Relaxed point defects in SrO (Fm-3m)

Each is one defect in a periodic cell, named by the atoms that it adds and removes. Nearby atoms may have rearranged, and its site needn't be the most stable one. Unless it was free, the lattice is the bulk crystal's, which may come from another functional.

One interstitial O atom (O28Sr27, charge -1, atomic moments summing to 0.9 μB), relaxed in r2SCAN:
55
Lattice="-7.739 0 7.739 0 7.739 7.739 -7.739 7.739 0" pbc="T T T"
Sr -5.15 5.148 0.036
O -2.573 2.576 2.581
O -5.126 5.125 2.58
Sr -7.718 5.15 2.566
O -7.733 7.73 2.587
Sr -5.154 7.713 2.564
O -5.127 2.576 5.129
Sr -5.141 5.139 5.142
O -2.572 5.127 5.129
Sr -10.306 10.306 5.149
Sr -5.15 0.03 5.152
Sr -0.021 5.149 5.155
Sr -10.244 5.207 5.213
O -7.696 5.156 5.159
O -10.298 7.75 5.166
Sr -7.734 7.726 5.154
O -5.156 7.688 5.159
Sr -2.561 7.716 5.156
Sr -5.216 10.22 5.224
O -7.749 10.299 5.166
O -7.734 2.583 7.733
Sr -5.156 2.56 7.717
Sr -7.736 5.151 7.729
O -5.156 5.156 7.688
O -12.887 7.717 7.72
O -7.735 7.733 7.737
Sr -5.153 7.73 7.731
O -2.584 7.731 7.734
O -10.318 10.317 7.739
Sr -10.298 12.892 7.716
O -7.72 12.888 7.722
O -10.3 5.163 7.755
Sr -10.327 7.769 7.772
Sr -7.773 10.325 7.773
O -5.165 10.297 7.755
O -13.008 10.117 10.121
O -10.127 13.007 10.13
Sr -5.223 5.225 10.215
Sr -10.306 5.145 10.31
O -7.752 5.164 10.303
O -10.316 7.736 10.319
Sr -7.774 7.772 10.327
O -5.165 7.752 10.299
Sr -15.457 10.293 10.296
O -7.737 10.315 10.319
Sr -5.145 10.306 10.311
Sr -10.295 15.461 10.298
Sr -10.438 10.43 10.431
O -11.88 11.853 11.843
O -7.72 7.719 12.889
Sr -7.72 10.301 12.894
O -10.132 10.131 13.014
O -13.074 13.091 13.101
Sr -10.294 10.294 15.468
Sr -15.462 15.464 15.468
